Relaxed surfaces of Fe3Al4 (I4/mmm)

Miller indices refer to the conventional cell with roughly a = 3.0 Å, c = 19.7 Å. A slab's termination, or an adsorbate's site, needn't be the most stable one. Unless it was free, the lattice is the bulk crystal's, which may come from another functional.

A (001) slab (4 Al and 3 Fe atoms, net moment 4.3 μB), relaxed in r2SCAN with the first 4 atoms held:
7
Lattice="3.0052 0 0 0 3.0052 0 0 0 22.3294" pbc="T T F"
Al 0 0 5.828
Fe 1.503 1.503 7.123
Fe 0 0 8.432
Al 1.503 1.503 9.762
Al 0 0 11.417
Fe 1.503 1.503 12.76
Al 0 0 13.988

A (001) slab (4 Al and 3 Fe atoms, net moment 4.3 μB), relaxed in r2SCAN with the first 3 atoms held:
7
Lattice="3.0052 0 0 0 3.0052 0 0 0 22.3294" pbc="T T F"
Al 0 0 5.829
Fe 1.503 1.503 7.057
Al 0 0 8.4
Al 1.503 1.503 10.056
Fe 0 0 11.324
Fe 1.503 1.503 12.65
Al 0 0 13.941

A (001) slab with F added as an adsorbate (16 Al, 1 F and 12 Fe atoms, net moment 17.2 μB), relaxed in r2SCAN with the first 16 atoms held:
29
Lattice="6.0103 0 0 0 6.0103 0 0 0 22.3294" pbc="T T F"
Al 0 0 5.828
Al 3.005 0 5.828
Al 0 3.005 5.828
Al 3.005 3.005 5.828
Fe 1.503 1.503 7.123
Fe 4.508 1.503 7.123
Fe 1.503 4.508 7.123
Fe 4.508 4.508 7.123
Fe 0 0 8.432
Fe 3.005 0 8.432
Fe 0 3.005 8.432
Fe 3.005 3.005 8.432
Al 1.503 1.503 9.762
Al 4.508 1.503 9.762
Al 1.503 4.508 9.762
Al 4.508 4.508 9.762
Al 3.005 0 11.409
Al 0 3.005 11.409
Al 3.005 3.005 11.416
Al 0 0 11.473
Fe 1.503 1.503 12.732
Fe 4.507 1.503 12.732
Fe 1.503 4.507 12.732
Fe 4.507 4.507 12.732
Al 3.005 0 13.958
Al 0 3.005 13.958
Al 3.005 3.005 13.973
Al 0 0 14.162
F 0 0 15.844
